Relaxed surfaces of Mg4GaRh3Pt (I4mm)

Miller indices refer to the conventional cell with roughly a = 3.1 Å, c = 29.1 Å. A slab's termination, or an adsorbate's site, needn't be the most stable one. Unless it was free, the lattice is the bulk crystal's, which may come from another functional.

A (001) slab (1 Ga, 4 Mg, 1 Pt and 3 Rh atoms), relaxed in RPBE with the first 6 atoms held:
9
Lattice="3.1326 0 0 0 3.1326 0 0 0 26.8344" pbc="T T F"
Mg 0 0 5.961
Rh 1.566 1.566 7.477
Ga 0 0 8.961
Rh 1.566 1.566 10.392
Mg 0 0 12.029
Pt 1.566 1.566 13.67
Mg 0 0 15.326
Rh 1.566 1.566 16.931
Mg 0 0 18.376

A (001) slab with H added as an adsorbate (4 Ga, 1 H, 16 Mg, 4 Pt and 12 Rh atoms), relaxed in RPBE with the first 24 atoms held:
37
Lattice="6.2651 0 0 0 6.2651 0 0 0 26.8344" pbc="T T F"
Mg 0 0 5.961
Mg 3.133 0 5.961
Mg 0 3.133 5.961
Mg 3.133 3.133 5.961
Rh 1.566 1.566 7.477
Rh 4.699 1.566 7.477
Rh 1.566 4.699 7.477
Rh 4.699 4.699 7.477
Ga 0 0 8.961
Ga 3.133 0 8.961
Ga 0 3.133 8.961
Ga 3.133 3.133 8.961
Rh 1.566 1.566 10.392
Rh 4.699 1.566 10.392
Rh 1.566 4.699 10.392
Rh 4.699 4.699 10.392
Mg 0 0 12.029
Mg 3.133 0 12.029
Mg 0 3.133 12.029
Mg 3.133 3.133 12.029
Pt 1.566 1.566 13.67
Pt 4.699 1.566 13.67
Pt 1.566 4.699 13.67
Pt 4.699 4.699 13.67
Mg 0.001 0.001 15.319
Mg 3.132 0.001 15.319
Mg 0.001 3.132 15.319
Mg 3.132 3.132 15.319
Rh 4.699 1.566 16.91
Rh 1.566 4.699 16.91
Rh 4.699 4.699 16.883
Rh 1.567 1.566 16.994
Mg 3.171 3.171 18.345
Mg 6.227 3.171 18.346
Mg 3.171 6.227 18.345
Mg 6.227 6.227 18.346
H 1.569 1.566 18.665

A (001) slab with H added as an adsorbate (4 Ga, 1 H, 16 Mg, 4 Pt and 12 Rh atoms), relaxed in RPBE with the first 24 atoms held:
37
Lattice="6.2651 0 0 0 6.2651 0 0 0 26.8344" pbc="T T F"
Mg 0 0 5.95
Mg 3.133 0 5.95
Mg 0 3.133 5.95
Mg 3.133 3.133 5.95
Rh 1.566 1.566 7.394
Rh 4.699 1.566 7.394
Rh 1.566 4.699 7.394
Rh 4.699 4.699 7.394
Mg 0 0 8.998
Mg 3.133 0 8.998
Mg 0 3.133 8.998
Mg 3.133 3.133 8.998
Pt 1.566 1.566 10.665
Pt 4.699 1.566 10.665
Pt 1.566 4.699 10.665
Pt 4.699 4.699 10.665
Mg 0 0 12.305
Mg 3.133 0 12.305
Mg 0 3.133 12.305
Mg 3.133 3.133 12.305
Rh 1.566 1.566 13.942
Rh 4.699 1.566 13.942
Rh 1.566 4.699 13.942
Rh 4.699 4.699 13.942
Ga 0 0 15.338
Ga 3.132 0 15.338
Ga 0 3.132 15.338
Ga 3.132 3.132 15.338
Rh 4.699 1.566 16.835
Rh 1.566 4.699 16.836
Rh 4.699 4.699 16.823
Rh 1.566 1.566 16.924
Mg 3.172 3.171 18.342
Mg 6.226 3.171 18.342
Mg 3.172 6.226 18.342
Mg 6.226 6.226 18.342
H 1.566 1.566 18.62

A (001) slab with CO added as an adsorbate (1 C, 4 Ga, 16 Mg, 1 O, 4 Pt and 12 Rh atoms), relaxed in RPBE with the first 24 atoms held:
38
Lattice="6.2651 0 0 0 6.2651 0 0 0 26.8344" pbc="T T F"
Mg 0 0 5.961
Mg 3.133 0 5.961
Mg 0 3.133 5.961
Mg 3.133 3.133 5.961
Rh 1.566 1.566 7.477
Rh 4.699 1.566 7.477
Rh 1.566 4.699 7.477
Rh 4.699 4.699 7.477
Ga 0 0 8.961
Ga 3.133 0 8.961
Ga 0 3.133 8.961
Ga 3.133 3.133 8.961
Rh 1.566 1.566 10.392
Rh 4.699 1.566 10.392
Rh 1.566 4.699 10.392
Rh 4.699 4.699 10.392
Mg 0 0 12.029
Mg 3.133 0 12.029
Mg 0 3.133 12.029
Mg 3.133 3.133 12.029
Pt 1.566 1.566 13.67
Pt 4.699 1.566 13.67
Pt 1.566 4.699 13.67
Pt 4.699 4.699 13.67
Mg 0.017 0.017 15.32
Mg 3.116 0.017 15.32
Mg 0.017 3.116 15.32
Mg 3.116 3.116 15.32
Rh 4.699 4.699 16.831
Rh 4.699 1.566 16.909
Rh 1.566 4.699 16.909
Rh 1.566 1.566 17.358
Mg 3.244 3.244 18.384
Mg 6.153 3.244 18.384
Mg 3.244 6.153 18.384
Mg 6.153 6.153 18.384
C 1.566 1.566 19.233
O 1.566 1.566 20.442

A (001) slab with CO added as an adsorbate (1 C, 4 Ga, 16 Mg, 1 O, 4 Pt and 12 Rh atoms), relaxed in RPBE with the first 24 atoms held:
38
Lattice="6.2651 0 0 0 6.2651 0 0 0 26.8344" pbc="T T F"
Mg 0 0 5.95
Mg 3.133 0 5.95
Mg 0 3.133 5.95
Mg 3.133 3.133 5.95
Rh 1.566 1.566 7.394
Rh 4.699 1.566 7.394
Rh 1.566 4.699 7.394
Rh 4.699 4.699 7.394
Mg 0 0 8.998
Mg 3.133 0 8.998
Mg 0 3.133 8.998
Mg 3.133 3.133 8.998
Pt 1.566 1.566 10.665
Pt 4.699 1.566 10.665
Pt 1.566 4.699 10.665
Pt 4.699 4.699 10.665
Mg 0 0 12.305
Mg 3.133 0 12.305
Mg 0 3.133 12.305
Mg 3.133 3.133 12.305
Rh 1.566 1.566 13.942
Rh 4.699 1.566 13.942
Rh 1.566 4.699 13.942
Rh 4.699 4.699 13.942
Ga 0 0 15.363
Ga 3.133 0 15.375
Ga 0 3.132 15.375
Ga 3.133 3.132 15.363
Rh 1.559 1.574 16.852
Rh 4.707 1.574 16.852
Rh 1.559 4.691 16.852
Rh 4.707 4.691 16.852
Mg 0 0 18.369
Mg 3.133 0 18.358
Mg 3.133 3.132 18.369
Mg 0 3.132 18.458
C 0 3.121 20.76
O 0 3.112 21.913

A (001) slab with CO added as an adsorbate (1 C, 4 Ga, 16 Mg, 1 O, 4 Pt and 12 Rh atoms), relaxed in RPBE with the first 24 atoms held:
38
Lattice="6.2651 0 0 0 6.2651 0 0 0 26.8344" pbc="T T F"
Mg 0 0 5.961
Mg 3.133 0 5.961
Mg 0 3.133 5.961
Mg 3.133 3.133 5.961
Rh 1.566 1.566 7.477
Rh 4.699 1.566 7.477
Rh 1.566 4.699 7.477
Rh 4.699 4.699 7.477
Ga 0 0 8.961
Ga 3.133 0 8.961
Ga 0 3.133 8.961
Ga 3.133 3.133 8.961
Rh 1.566 1.566 10.392
Rh 4.699 1.566 10.392
Rh 1.566 4.699 10.392
Rh 4.699 4.699 10.392
Mg 0 0 12.029
Mg 3.133 0 12.029
Mg 0 3.133 12.029
Mg 3.133 3.133 12.029
Pt 1.566 1.566 13.67
Pt 4.699 1.566 13.67
Pt 1.566 4.699 13.67
Pt 4.699 4.699 13.67
Mg 0 0 15.343
Mg 3.133 0 15.347
Mg 0 3.132 15.349
Mg 3.133 3.133 15.343
Rh 1.557 1.575 16.932
Rh 4.708 1.575 16.932
Rh 1.557 4.69 16.932
Rh 4.708 4.69 16.932
Mg 0 0 18.377
Mg 3.133 0 18.361
Mg 3.133 3.133 18.377
Mg 0 3.133 18.469
C 0 3.122 20.787
O 0 3.117 21.94

A (001) slab (4 Ga, 16 Mg, 4 Pt and 12 Rh atoms), relaxed in RPBE with the first 24 atoms held:
36
Lattice="6.2651 0 0 0 6.2651 0 0 0 26.8344" pbc="T T F"
Mg 0 0 5.961
Mg 3.133 0 5.961
Mg 0 3.133 5.961
Mg 3.133 3.133 5.961
Rh 1.566 1.566 7.477
Rh 4.699 1.566 7.477
Rh 1.566 4.699 7.477
Rh 4.699 4.699 7.477
Ga 0 0 8.961
Ga 3.133 0 8.961
Ga 0 3.133 8.961
Ga 3.133 3.133 8.961
Rh 1.566 1.566 10.392
Rh 4.699 1.566 10.392
Rh 1.566 4.699 10.392
Rh 4.699 4.699 10.392
Mg 0 0 12.029
Mg 3.133 0 12.029
Mg 0 3.133 12.029
Mg 3.133 3.133 12.029
Pt 1.566 1.566 13.67
Pt 4.699 1.566 13.67
Pt 1.566 4.699 13.67
Pt 4.699 4.699 13.67
Mg 0 0 15.342
Mg 3.133 0 15.342
Mg 0 3.133 15.342
Mg 3.133 3.133 15.342
Rh 1.566 1.566 16.934
Rh 4.699 1.566 16.934
Rh 1.566 4.699 16.934
Rh 4.699 4.699 16.932
Mg 0 0 18.373
Mg 3.132 0 18.373
Mg 0 3.132 18.373
Mg 3.132 3.132 18.373
